Relaxed point defects in CaBi2Ta2O9 (Cmc21)

Each is one defect in a periodic cell, named by the atoms that it adds and removes. Nearby atoms may have rearranged, and its site needn't be the most stable one. Unless it was free, the lattice is the bulk crystal's, which may come from another functional.

One O vacancy (Bi16Ca8O71Ta16, charge +2), loosely relaxed in r2SCAN:
111
Lattice="0 0 -10.9812 0 -10.8693 -5.4906 -12.5506 2.7173 -5.4906" pbc="T T T"
O -11.013 -8.258 -20.65
Ta -10.32 -6.829 -19.405
Ca -12.547 -3.913 -19.2
O -10.644 -5.223 -18.387
O -11.074 -7.911 -17.992
O -10.999 -2.51 -17.929
O -6.263 -8.131 -17.776
O -8.669 -3.734 -16.839
O -12.549 -4.43 -16.749
Ta -10.512 -4.085 -16.662
Ca -12.549 -1.366 -16.457
Bi -5.093 -9.647 -16.34
Bi -7.574 -6.953 -16.275
O -10.386 -5.705 -15.621
O -10.407 -0.247 -15.601
O -1.862 -8.397 -15.495
O -11.017 -8.324 -15.208
O -10.935 -2.908 -15.18
O -6.311 -8.244 -15.054
O -6.291 -5.504 -15.018
O -6.274 -2.808 -15.029
O -8.65 -7.223 -14.005
O -3.887 -4.492 -13.986
O -8.634 -1.767 -13.973
O -4.037 -9.784 -13.853
Ta -2.248 -9.548 -13.913
Ta -10.477 -6.783 -13.925
Ta -2.057 -4.049 -13.916
Ta -10.467 -1.344 -13.906
Bi -4.98 -6.654 -13.557
Bi -7.516 1.449 -13.554
Bi -7.541 -3.957 -13.523
Bi -5.005 -1.256 -13.521
O -1.902 -7.944 -12.896
O -2.159 -2.429 -12.861
O -10.393 0.3 -12.901
O -10.362 -5.196 -12.832
O -10.984 -7.971 -12.453
O -1.541 -5.228 -12.441
O -10.938 -2.515 -12.408
O -6.263 -8.1 -12.313
O -6.258 -5.397 -12.29
O -6.282 -2.685 -12.265
O -6.306 0.041 -12.299
O -3.869 -6.421 -11.353
O -0.002 -1.726 -11.298
O -8.695 1.828 -11.301
Ta -2.035 -6.802 -11.171
Ta -10.525 -4.076 -11.159
Ta -2.069 -1.356 -11.174
O -3.899 -0.95 -11.226
Ta -10.515 1.356 -11.185
O -8.669 -3.76 -11.139
Ca -0.005 -9.512 -10.947
Bi -7.46 -6.925 -10.869
Bi -4.995 -9.693 -10.78
Bi -4.968 -4.227 -10.782
Bi -7.582 -1.564 -10.743
O -2.18 -8.42 -10.128
O -2.142 -2.966 -10.115
O -10.374 -0.237 -10.131
O -10.704 -5.678 -10.004
O -1.605 -5.626 -9.69
O -11.012 -2.87 -9.696
O -1.554 -0.107 -9.67
O -6.224 -5.53 -9.566
O -6.266 -8.219 -9.542
O -6.254 -2.802 -9.522
O -6.313 -0.076 -9.544
O -0.007 -9.087 -8.559
O 0 -3.725 -8.576
O -12.545 -0.925 -8.604
O -3.911 -9.963 -8.509
O -3.909 -4.486 -8.503
O -8.66 -1.79 -8.507
Ta -2.087 -9.502 -8.435
O -8.528 -7.069 -8.364
Ta -2.078 -4.06 -8.417
Ta -10.486 -1.331 -8.424
Ca 0 -6.742 -8.279
Ca -0.004 -1.383 -8.281
Bi -4.991 -6.676 -8.045
Bi -7.542 -3.975 -8.026
Bi -5.067 -1.274 -8.028
Bi -7.558 1.481 -8.048
O -2.164 -2.418 -7.41
O -10.381 0.287 -7.364
O -2.205 -7.917 -7.338
O -1.496 0.236 -7.007
O -1.615 -5.233 -6.919
O -6.251 -5.4 -6.799
O -6.275 -2.679 -6.792
O -6.314 0.03 -6.774
O -0.003 -7.15 -5.961
O -0.002 -1.765 -5.896
O -3.872 -0.913 -5.784
Ca -0.005 -9.508 -5.686
Ta -2.032 -6.792 -5.668
Ta -2.043 -1.364 -5.694
Ta -10.486 1.363 -5.68
O -8.664 1.793 -5.706
O -3.883 -6.464 -5.638
Ca 0 -4.096 -5.505
Bi -4.99 -4.261 -5.273
Bi -7.555 -1.523 -5.283
O -2.165 -2.96 -4.642
O -1.537 -5.591 -4.202
O -1.541 -0.172 -4.227
O -6.286 -0.093 -4.04
Ca -0.002 -1.314 -2.747
O -1.573 0.181 -1.471

One Ta vacancy (Bi16Ca8O72Ta15, charge -5), loosely relaxed in r2SCAN:
111
Lattice="0 0 -10.9812 0 -10.8693 -5.4906 -12.5506 2.7173 -5.4906" pbc="T T T"
Ca -12.398 -4.109 -19.244
O -10.297 -4.842 -18.432
O -11.024 -2.404 -17.901
O -11.11 -8.093 -17.805
O -6.211 -8.098 -17.705
Ta -10.449 -4.12 -16.773
Ca -12.48 -6.814 -16.571
O -8.607 -3.634 -16.638
Bi -7.545 -6.93 -16.289
Bi -4.979 -9.671 -16.201
O -2.355 -8.432 -15.651
O -10.393 -5.754 -15.702
O -10.351 -0.356 -15.707
O -11.061 2.339 -15.255
O -11.069 -2.895 -15.191
O -10.972 -8.39 -15.131
O -6.278 -8.208 -15.006
O -6.263 -5.52 -15.03
O -6.262 -2.792 -14.988
O -12.544 -6.378 -14.175
O -0.249 -9 -14.097
O -8.648 -7.169 -14.004
Ta -10.494 -6.78 -13.951
O -3.88 -4.521 -14.025
O -8.666 -1.802 -13.991
Ta -10.514 -1.391 -13.962
Ta -2.068 -9.48 -13.89
Ta -2.044 -4.077 -13.927
Ca -12.527 -4.057 -13.738
Ca -12.461 1.509 -13.682
Bi -7.557 -3.938 -13.496
Bi -4.987 -1.164 -13.488
Bi -7.641 1.633 -13.468
Bi -5.03 -6.664 -13.446
O -10.416 -5.096 -13.003
O -2.195 -2.436 -12.935
O -10.377 0.235 -12.897
O -2.373 -7.885 -12.844
O -11.06 -2.517 -12.485
O -10.968 -7.925 -12.441
O -1.579 -5.24 -12.434
O -6.239 -8.116 -12.262
O -6.243 -5.299 -12.296
O -6.286 -2.624 -12.271
O -6.254 0.043 -12.22
O -0.013 -1.863 -11.467
O -0.038 -7.216 -11.402
O -8.645 -3.602 -11.331
O -3.84 -0.937 -11.266
Ta -2.062 -6.817 -11.173
O -3.898 -6.331 -11.176
Ta -10.464 -4.13 -11.189
Ta -1.999 -1.374 -11.177
Ta -10.497 1.411 -11.239
O -8.621 1.776 -11.238
Ca 0 -4.15 -10.975
Ca -12.509 -1.419 -10.983
Bi -5.043 -9.605 -10.78
Bi -7.554 -1.47 -10.79
Ca -12.29 -6.851 -10.743
Bi -5.042 -4.214 -10.747
Bi -7.871 -6.914 -10.403
O -10.22 -5.738 -10.358
O -2.17 -3.015 -10.178
O -10.43 -0.33 -10.173
O -2.177 -8.429 -10.132
O -1.542 -5.637 -9.687
O -10.978 -2.932 -9.714
O -1.546 -0.233 -9.685
O -6.225 -8.242 -9.51
O -6.307 -5.463 -9.491
O -6.337 -2.784 -9.532
O -6.307 -0.071 -9.503
O -0.015 -3.579 -8.642
O -3.869 -4.492 -8.49
O -8.662 -1.794 -8.456
Ta -10.485 -1.32 -8.463
O -3.95 0.854 -8.547
O -3.847 -9.933 -8.432
Ta -2.01 -9.514 -8.414
O -8.324 -7.208 -8.372
Ta -2.029 -4.053 -8.428
Ca -12.518 1.375 -8.271
Bi -5.023 -6.641 -8.032
Bi -7.636 -3.933 -7.957
Bi -5.008 -1.205 -7.998
Bi -7.557 1.565 -7.97
O -10.375 0.331 -7.499
O -2.132 -7.852 -7.426
O -2.198 -2.421 -7.424
O -1.512 -5.222 -6.959
O -1.602 0.2 -6.917
O -6.276 -5.368 -6.76
O -6.299 -2.652 -6.757
O -6.292 0.066 -6.772
O -0.001 -7.263 -5.838
O -3.851 -6.312 -5.808
O -0.065 -1.857 -5.815
O -3.903 -0.985 -5.778
Ta -2.041 -6.846 -5.677
Ta -2.057 -1.403 -5.682
Ta -10.49 1.316 -5.679
O -8.635 1.769 -5.708
Bi -4.982 -4.223 -5.248
Bi -7.55 -1.51 -5.233
O -2.229 -3.046 -4.679
O -1.526 -5.673 -4.203
O -1.573 -0.224 -4.19
O -6.232 -0.089 -4.056
O -0.033 -3.664 -3.148
O -1.475 0.217 -1.44

One Ta vacancy (Bi16Ca8O72Ta15, charge -4, atomic moments summing to 0.8 μB), loosely relaxed in r2SCAN:
111
Lattice="0 0 -10.9812 0 -10.8693 -5.4906 -12.5506 2.7173 -5.4906" pbc="T T T"
Ca -12.401 -4.1 -19.244
O -10.286 -4.867 -18.419
O -11.027 -2.415 -17.909
O -11.078 -8.09 -17.813
O -6.259 -8.094 -17.737
Ta -10.454 -4.123 -16.77
Ca -12.47 -6.82 -16.573
O -8.611 -3.613 -16.635
Bi -7.549 -6.947 -16.263
Bi -4.952 -9.675 -16.169
O -2.367 -8.427 -15.653
O -10.383 -5.751 -15.695
O -10.344 -0.349 -15.706
O -11.071 -2.888 -15.193
O -11.043 2.348 -15.249
O -10.968 -8.39 -15.135
O -6.267 -8.212 -14.988
O -6.263 -5.52 -15.023
O -6.26 -2.778 -14.987
O -12.542 -6.376 -14.178
O -3.951 -10.008 -14.056
O -0.249 -8.991 -14.106
O -8.646 -7.183 -13.984
O -3.888 -4.529 -14.012
O -8.663 -1.792 -13.992
Ta -10.523 -1.392 -13.96
Ta -2.058 -9.474 -13.891
Ta -10.5 -6.781 -13.948
Ta -2.046 -4.077 -13.925
Ca -12.528 -4.056 -13.739
Ca -12.454 1.516 -13.686
Bi -7.568 -3.915 -13.49
Bi -4.969 -1.194 -13.476
Bi -5.016 -6.643 -13.447
Bi -7.586 1.478 -13.433
O -10.412 -5.098 -13.001
O -2.199 -2.438 -12.928
O -10.376 0.231 -12.894
O -2.377 -7.884 -12.844
O -11.057 -2.52 -12.486
O -10.98 -7.929 -12.446
O -1.576 -5.243 -12.438
O -6.272 -5.323 -12.269
O -6.277 -2.625 -12.262
O -6.287 -8.076 -12.237
O -6.266 0.054 -12.247
O -0.014 -1.854 -11.457
O -0.034 -7.218 -11.4
O -8.641 -3.6 -11.332
O -3.848 -0.92 -11.28
Ta -2.059 -6.816 -11.172
O -3.9 -6.331 -11.186
Ta -10.465 -4.143 -11.183
Ta -1.997 -1.369 -11.176
Ta -10.486 1.408 -11.237
O -8.607 1.74 -11.224
Ca -0.001 -4.147 -10.978
Ca -12.509 -1.419 -10.989
Bi -7.573 -1.499 -10.754
Bi -5.041 -9.645 -10.737
Ca -12.287 -6.855 -10.75
Bi -5.026 -4.215 -10.732
Bi -7.736 -6.926 -10.639
O -10.202 -5.745 -10.36
O -2.181 -3.005 -10.171
O -10.437 -0.337 -10.175
O -2.181 -8.429 -10.135
O -1.546 -5.631 -9.69
O -10.978 -2.937 -9.714
O -1.546 -0.226 -9.688
O -6.333 -8.207 -9.472
O -6.305 -5.489 -9.514
O -6.329 -2.797 -9.517
O -6.291 -0.088 -9.508
O -0.021 -3.572 -8.637
O -3.875 -4.506 -8.496
O -8.66 -1.796 -8.472
Ta -10.491 -1.323 -8.466
O -3.852 -9.933 -8.45
Ta -2.008 -9.513 -8.418
O -8.282 -7.121 -8.409
Ta -2.032 -4.05 -8.426
Ca -12.517 1.377 -8.27
Bi -5.02 -6.634 -8.013
Bi -7.637 -3.945 -7.962
Bi -5.006 -1.204 -7.99
Bi -7.572 1.543 -7.978
O -10.377 0.323 -7.496
O -2.131 -7.851 -7.43
O -2.229 -2.423 -7.409
O -1.514 -5.22 -6.962
O -1.594 0.201 -6.925
O -6.279 -5.371 -6.76
O -6.305 -2.649 -6.754
O -6.273 0.088 -6.763
O -0.001 -7.266 -5.836
O -3.857 -6.316 -5.826
O -0.07 -1.844 -5.819
O -8.635 1.79 -5.753
Ta -2.04 -6.846 -5.681
Ta -2.053 -1.396 -5.679
O -3.901 -0.904 -5.742
Ta -10.49 1.322 -5.677
Bi -4.987 -4.227 -5.248
Bi -7.576 -1.53 -5.231
O -2.25 -3.029 -4.67
O -1.536 -5.667 -4.21
O -1.562 -0.218 -4.19
O -6.268 -0.061 -4.001
O -0.038 -3.666 -3.15
O -1.481 0.218 -1.444

One Bi vacancy (Bi15Ca8O72Ta16, charge -3), loosely relaxed in r2SCAN:
111
Lattice="0 0 -10.9812 0 -10.8693 -5.4906 -12.5506 2.7173 -5.4906" pbc="T T T"
O -10.9 -8.349 -20.649
Ta -10.429 -6.792 -19.384
Ca -12.544 -4.069 -19.21
O -8.653 -7.173 -19.107
O -10.447 -5.127 -18.38
O -11.048 -7.954 -17.906
O -11.003 -2.506 -17.912
O -6.273 -8.08 -17.759
O -12.548 0.944 -16.838
Ta -10.491 -4.087 -16.661
O -8.677 -3.689 -16.67
Bi -5.026 -9.616 -16.289
Bi -7.568 -6.936 -16.33
O -2.14 -8.445 -15.637
O -10.42 -5.723 -15.635
O -10.428 -0.304 -15.647
O -11.015 -8.358 -15.166
O -11.024 -2.925 -15.172
O -6.276 -8.182 -15.067
O -6.311 -5.498 -15.048
O -6.278 -2.797 -15.043
O -0.012 -9.112 -14.086
O -12.543 -6.375 -14.091
O -3.876 -4.454 -14.052
O -12.548 -0.934 -14.1
O -3.871 -9.957 -14.007
O -8.669 -7.21 -14.024
O -8.671 -1.756 -14
Ta -2.048 -9.504 -13.912
Ta -10.481 -6.787 -13.908
Ta -2.054 -4.067 -13.927
Ta -10.495 -1.349 -13.915
Ca -12.531 1.394 -13.721
Bi -7.515 1.585 -13.645
Bi -5.053 -6.69 -13.521
Bi -7.533 -3.963 -13.528
Bi -5.019 -1.184 -13.544
O -2.187 -7.865 -12.888
O -10.378 -5.146 -12.889
O -2.149 -2.422 -12.908
O -10.399 0.292 -12.9
O -6.131 -8.204 -12.357
O -10.972 -7.947 -12.412
O -6.208 -5.28 -12.374
O -1.571 -5.226 -12.424
O -11.009 -2.514 -12.432
O -6.316 -2.599 -12.293
O -6.279 0.108 -12.317
O -12.534 -4.508 -11.355
O -0.032 -7.211 -11.348
O -3.868 -0.932 -11.264
Ta -2.064 -6.808 -11.162
O -3.897 -6.378 -11.198
Ta -10.477 -4.105 -11.162
O -8.681 -3.585 -11.235
Ta -2.045 -1.374 -11.175
Ta -10.496 1.354 -11.177
O -8.678 1.765 -11.206
Ca -0.003 -9.539 -10.966
Ca 0.001 -4.095 -10.967
Ca -12.546 -1.386 -10.977
Ca -12.52 -6.829 -10.946
Bi -5.091 -9.536 -10.838
Bi -5.059 -4.262 -10.802
Bi -7.569 -1.451 -10.803
O -2.15 -3.008 -10.157
O -10.417 -0.294 -10.163
O -2.178 -8.435 -10.126
O -10.377 -5.7 -10.098
O -1.563 -5.635 -9.675
O -11.008 -2.923 -9.682
O -1.537 -0.213 -9.679
O -6.314 -2.738 -9.572
O -6.264 -0.048 -9.56
O -6.276 -5.393 -9.466
O -6.107 -8.264 -9.407
O -8.672 -1.734 -8.505
O -3.853 -9.979 -8.387
Ta -2.053 -9.509 -8.407
O -3.878 -4.424 -8.428
Ta -2.062 -4.056 -8.42
Ta -10.495 -1.35 -8.436
Ca 0.001 -6.766 -8.217
Bi -5.084 -6.679 -8.171
Ca -12.544 1.378 -8.219
Bi -7.497 -4.021 -8.139
Bi -5.014 -1.225 -8.045
Bi -7.55 1.558 -7.961
O -2.157 -7.859 -7.399
O -2.125 -2.402 -7.428
O -10.452 0.292 -7.432
O -1.547 -5.23 -6.929
O -1.56 0.218 -6.92
O -6.308 -5.407 -6.786
O -6.28 -2.7 -6.831
O -6.299 0 -6.795
O -0.007 -1.783 -5.872
O -3.892 -1.006 -5.788
O -8.619 1.542 -5.818
Ta -2.064 -6.806 -5.677
O -3.875 -6.38 -5.653
Ta -2.065 -1.374 -5.687
Ta -10.438 1.336 -5.69
Bi -5.013 -4.254 -5.304
Bi -7.534 -1.513 -5.328
O -2.144 -3.013 -4.677
O -1.525 -5.646 -4.189
O -1.559 -0.203 -4.192
O -6.287 -0.081 -4.092
O -0.012 -3.658 -3.134
O -1.504 0.21 -1.432

One Bi vacancy (Bi15Ca8O72Ta16, charge -2, atomic moments summing to 0.9 μB), loosely relaxed in r2SCAN:
111
Lattice="0 0 -10.9812 0 -10.8693 -5.4906 -12.5506 2.7173 -5.4906" pbc="T T T"
O -10.914 -8.35 -20.662
Ta -10.422 -6.795 -19.399
Bi -7.467 -9.251 -19.094
O -8.646 -7.181 -19.146
O -10.439 -5.135 -18.388
O -11.044 -7.958 -17.923
O -11.014 -2.514 -17.93
O -6.249 -8.032 -17.72
Ta -10.492 -4.09 -16.673
O -8.681 -3.661 -16.698
Ca -12.549 -6.829 -16.474
Ca -12.549 -1.391 -16.474
Bi -5.001 -9.619 -16.238
Bi -7.582 -6.932 -16.249
O -2.175 -8.442 -15.651
O -10.406 -5.719 -15.638
O -10.44 -0.311 -15.65
O -11.008 -8.362 -15.183
O -11.022 -2.923 -15.184
O -6.271 -8.186 -15.028
O -6.308 -5.491 -15.023
O -6.285 -2.773 -15.03
O -0.023 -9.111 -14.101
O -12.536 -6.387 -14.105
O -3.876 -9.961 -14.012
O -8.666 -7.212 -14.031
O -3.889 -4.461 -14.044
O -8.666 -1.751 -13.994
Ta -2.042 -9.505 -13.919
Ta -10.487 -6.794 -13.914
Ta -2.062 -4.069 -13.929
Ta -10.49 -1.357 -13.924
Ca 0.001 -6.787 -13.733
Ca -12.542 -4.06 -13.731
Ca -12.53 1.396 -13.737
Bi -5.051 -6.686 -13.463
Bi -7.539 -3.946 -13.507
Bi -5.007 -1.165 -13.523
O -2.19 -7.869 -12.9
O -10.382 -5.155 -12.892
O -2.163 -2.432 -12.906
O -10.402 0.286 -12.913
O -10.973 -7.962 -12.424
O -1.565 -5.235 -12.442
O -11.014 -2.524 -12.447
O -6.129 -8.203 -12.3
O -6.23 -5.278 -12.341
O -6.311 -2.596 -12.273
O -6.275 0.132 -12.304
O -0.028 -7.217 -11.36
O -0.013 -1.787 -11.343
O -3.873 -0.922 -11.275
Ta -2.06 -6.816 -11.174
O -3.892 -6.372 -11.226
Ta -10.478 -4.106 -11.171
O -8.687 -3.583 -11.235
Ta -2.049 -1.382 -11.176
Ta -10.492 1.352 -11.192
O -8.67 1.763 -11.235
Ca -12.52 -6.842 -10.956
Ca -12.545 -1.388 -10.989
Bi -5.02 -9.561 -10.834
Bi -5.077 -4.25 -10.806
Bi -7.567 -1.44 -10.791
O -10.416 -0.292 -10.17
O -2.177 -8.446 -10.145
O -10.389 -5.7 -10.108
O -2.2 -3.013 -10.142
O -1.551 -5.639 -9.696
O -11.026 -2.923 -9.7
O -1.546 -0.215 -9.69
O -6.319 -2.74 -9.56
O -6.261 -0.053 -9.545
O -6.275 -5.378 -9.422
O -5.982 -8.217 -9.339
O -0.015 -3.657 -8.614
O -8.68 -1.747 -8.507
O -3.843 -9.999 -8.415
Ta -2.044 -9.52 -8.421
O -3.855 -4.586 -8.376
Ta -2.032 -4.073 -8.424
Ta -10.509 -1.351 -8.446
Ca -12.543 1.375 -8.225
Bi -5.113 -6.577 -8.058
Bi -7.541 -3.961 -8.109
Bi -5.006 -1.221 -8.039
Bi -7.542 1.553 -7.923
O -2.157 -7.864 -7.435
O -2.164 -2.434 -7.427
O -10.459 0.281 -7.431
O -1.511 -5.243 -6.943
O -1.562 0.205 -6.938
O -6.284 -2.68 -6.816
O -6.275 0.009 -6.786
O -6.34 -5.362 -6.75
O -0.005 -7.241 -5.879
O -0.012 -1.791 -5.894
O -3.89 -6.39 -5.832
O -3.886 -0.987 -5.788
O -8.621 1.532 -5.794
Ta -2.049 -6.819 -5.704
Ta -2.059 -1.382 -5.692
Ta -10.442 1.33 -5.691
Bi -5.024 -4.212 -5.255
Bi -7.532 -1.479 -5.314
O -2.157 -3.014 -4.677
O -1.57 -5.656 -4.211
O -1.545 -0.211 -4.206
O -6.277 -0.035 -4.086
O -0.022 -3.665 -3.148
O -1.506 0.201 -1.443

One interstitial O atom (Bi16Ca8O73Ta16, charge -2), loosely relaxed in r2SCAN:
113
Lattice="0 0 -10.9812 0 -10.8693 -5.4906 -12.5506 2.7173 -5.4906" pbc="T T T"
O -11.007 -8.373 -20.624
Ta -10.512 -6.803 -19.372
O -8.681 -7.231 -19.325
O -10.42 -5.144 -18.372
O -11.041 -7.955 -17.875
O -11.025 -2.503 -17.877
O -6.252 -8.091 -17.794
Ta -10.529 -4.106 -16.65
O -8.686 -3.684 -16.725
Bi -7.548 -6.972 -16.361
Bi -5.012 -9.664 -16.287
O -3.965 -6.606 -15.933
O -2.087 -8.412 -15.621
O -10.428 -5.726 -15.605
O -10.432 -0.29 -15.626
O -11.013 -2.939 -15.155
O -11.033 -8.368 -15.149
O -6.323 -8.244 -15.048
O -6.35 -5.532 -15.035
O -6.299 -2.802 -15.019
O -3.921 -9.9 -14.01
Ta -2.083 -9.468 -13.969
O -0.007 -9.109 -14.046
O -8.69 -1.766 -14.047
O -8.699 -7.249 -13.933
Ta -10.52 -6.811 -13.892
O -3.896 -4.532 -13.909
Ta -2.064 -4.073 -13.888
Ta -10.537 -1.357 -13.888
Ca -0.038 -6.784 -13.731
Bi -4.991 -6.699 -13.701
Ca -12.502 -4.098 -13.689
Bi -7.592 -3.962 -13.557
Bi -5.057 -1.23 -13.559
Bi -7.549 1.546 -13.554
O -2.199 -7.877 -12.859
O -10.402 -5.174 -12.865
O -10.409 0.287 -12.874
O -2.179 -2.462 -12.831
O -11.045 -7.951 -12.399
O -1.563 -5.247 -12.392
O -10.885 -2.517 -12.381
O -6.316 -8.141 -12.306
O -6.353 -5.417 -12.339
O -6.375 -2.621 -12.337
O -6.292 0.058 -12.291
O -0.023 -7.225 -11.338
O -12.523 -4.53 -11.272
O -0.016 -1.785 -11.343
O -8.668 -3.697 -11.183
O -3.923 -1.001 -11.163
Ta -10.524 1.345 -11.16
O -8.69 1.777 -11.226
Ta -2.092 -6.822 -11.142
O -3.907 -6.362 -11.146
Ta -10.523 -4.124 -11.121
Ta -2.09 -1.442 -11.096
Ca -0.067 -9.562 -10.964
Bi -7.54 -6.915 -10.907
Bi -4.991 -4.21 -10.889
Ca -0.061 -4.114 -10.888
Ca -12.482 -1.375 -10.934
Bi -5.043 -9.662 -10.821
Bi -7.601 -1.529 -10.808
O -2.189 -8.445 -10.112
O -10.358 -5.759 -10.103
O -10.4 -0.285 -10.118
O -2.104 -2.995 -10.024
O -1.563 -0.199 -9.672
O -6.323 -8.214 -9.597
O -1.584 -5.691 -9.606
O -6.325 -5.471 -9.628
O -10.993 -2.929 -9.638
O -6.299 -2.771 -9.579
O -6.308 -0.075 -9.554
O -3.995 -4.417 -8.898
O -0.044 -9.121 -8.575
O -0.012 -3.694 -8.562
O -3.926 -9.943 -8.484
O -8.679 -1.791 -8.454
Ta -2.101 -9.511 -8.37
Ta -10.516 -1.35 -8.379
Bi -4.957 -6.505 -8.207
Ta -2.16 -4.266 -8.245
Ca -0.072 -1.381 -8.225
Bi -7.555 -3.91 -8.071
Bi -5.033 -1.234 -8.081
Bi -7.597 1.47 -8.04
O -10.394 0.298 -7.395
O -2.24 -7.883 -7.327
O -2.228 -2.576 -7.311
O -1.606 0.162 -6.957
O -3.327 -5.346 -6.861
O -1.091 -5.32 -6.922
O -6.244 -5.398 -6.827
O -6.277 -2.667 -6.832
O -6.289 0.047 -6.817
O -0.028 -1.782 -5.849
O -8.697 1.759 -5.766
Ta -2.167 -6.658 -5.712
Ta -2.098 -1.369 -5.676
O -3.924 -0.944 -5.744
Ta -10.528 1.335 -5.656
Ca -0.057 -9.531 -5.466
Bi -4.923 -4.369 -5.287
Bi -7.575 -1.564 -5.273
O -2.209 -2.97 -4.578
O -1.516 -5.569 -4.206
O -1.594 -0.206 -4.182
O -6.294 -0.076 -4.066
O -0.006 -3.647 -3.075
Ca -0.054 -1.322 -2.705
O -1.607 0.183 -1.423

One interstitial O atom (Bi16Ca8O73Ta16, charge -1, atomic moments summing to 0.9 μB), loosely relaxed in r2SCAN:
113
Lattice="0 0 -10.9812 0 -10.8693 -5.4906 -12.5506 2.7173 -5.4906" pbc="T T T"
O -11.012 -8.375 -20.633
O -12.542 -6.392 -19.544
Ta -10.506 -6.806 -19.375
O -10.4 -5.152 -18.37
O -11.018 -7.955 -17.88
O -11.022 -2.51 -17.882
O -6.29 -8.102 -17.794
O -8.684 -3.677 -16.723
Ta -10.528 -4.105 -16.647
Bi -5.009 -9.7 -16.254
Bi -7.584 -6.974 -16.284
O -3.942 -6.56 -16.131
O -2.051 -8.405 -15.622
O -10.425 -5.731 -15.616
O -10.434 -0.295 -15.62
O -11.02 -8.367 -15.153
O -11.01 -2.939 -15.151
O -6.314 -8.258 -15.038
O -6.352 -5.534 -15.017
O -6.306 -2.8 -15.01
O -3.895 -9.92 -14.028
O -8.687 -7.244 -13.971
O -8.681 -1.767 -14.02
Ta -2.061 -9.49 -13.935
Ta -10.511 -6.803 -13.893
O -3.899 -4.526 -13.917
Ta -2.07 -4.082 -13.889
Ta -10.53 -1.364 -13.883
Ca -0.032 -6.782 -13.725
Ca -12.523 -4.079 -13.684
Bi -5.028 -6.679 -13.621
Bi -7.618 -3.953 -13.536
Bi -5.053 -1.238 -13.535
Bi -7.59 1.486 -13.523
O -2.187 -7.876 -12.867
O -10.383 -5.166 -12.88
O -10.41 0.283 -12.876
O -2.176 -2.453 -12.85
O -11.014 -7.951 -12.404
O -1.559 -5.241 -12.394
O -10.915 -2.521 -12.385
O -6.31 -8.129 -12.29
O -6.357 -5.417 -12.321
O -6.357 -2.645 -12.309
O -6.296 0.048 -12.278
O -0.003 -1.776 -11.361
O -0.023 -7.215 -11.334
O -12.501 -4.546 -11.296
O -3.915 -6.364 -11.206
O -8.663 -3.688 -11.222
O -3.916 -1.002 -11.17
Ta -10.522 1.338 -11.153
O -8.679 1.756 -11.244
Ta -2.098 -6.813 -11.148
Ta -10.521 -4.129 -11.126
Ta -2.076 -1.423 -11.119
Ca -0.044 -9.551 -10.957
Bi -5.064 -4.216 -10.881
Ca -0.043 -4.112 -10.91
Ca -12.497 -1.385 -10.927
Bi -5.025 -9.693 -10.8
Bi -7.583 -6.967 -10.837
Bi -7.621 -1.54 -10.786
O -2.19 -8.436 -10.114
O -10.341 -5.761 -10.111
O -2.067 -2.987 -10.059
O -10.394 -0.292 -10.118
O -1.552 -0.194 -9.679
O -6.32 -8.237 -9.554
O -1.614 -5.668 -9.617
O -6.312 -5.508 -9.577
O -10.987 -2.937 -9.645
O -6.337 -2.796 -9.569
O -6.307 -0.095 -9.536
O -3.991 -4.156 -8.888
O -0.035 -9.111 -8.571
O -0.014 -3.707 -8.553
O -3.92 -9.944 -8.488
O -8.677 -1.801 -8.457
Ta -2.093 -9.506 -8.383
O -8.672 -7.253 -8.422
Ta -10.515 -1.352 -8.381
Ta -2.107 -4.187 -8.289
Ca -0.056 -1.376 -8.223
Bi -5.084 -6.68 -8.138
Bi -5.027 -1.269 -8.07
Bi -7.581 -3.933 -8.037
Bi -7.575 1.459 -8.027
O -10.376 0.29 -7.39
O -2.25 -7.861 -7.347
O -2.157 -2.495 -7.344
O -3.45 -5.136 -7.12
O -1.196 -5.317 -6.883
O -1.583 0.191 -6.942
O -6.284 -5.425 -6.792
O -6.278 -2.69 -6.81
O -6.28 0.033 -6.806
O -0.014 -1.775 -5.836
O -3.912 -0.95 -5.752
Ta -2.142 -6.737 -5.677
Ta -2.081 -1.378 -5.668
Ta -10.523 1.33 -5.655
O -8.682 1.756 -5.731
Ca -0.027 -9.55 -5.464
Bi -4.991 -4.315 -5.285
Bi -7.577 -1.555 -5.261
O -2.195 -2.981 -4.598
O -1.525 -5.59 -4.192
O -1.585 -0.196 -4.182
O -6.292 -0.086 -4.054
O -0.001 -3.652 -3.078
Ca -0.04 -1.324 -2.719
O -1.598 0.197 -1.425
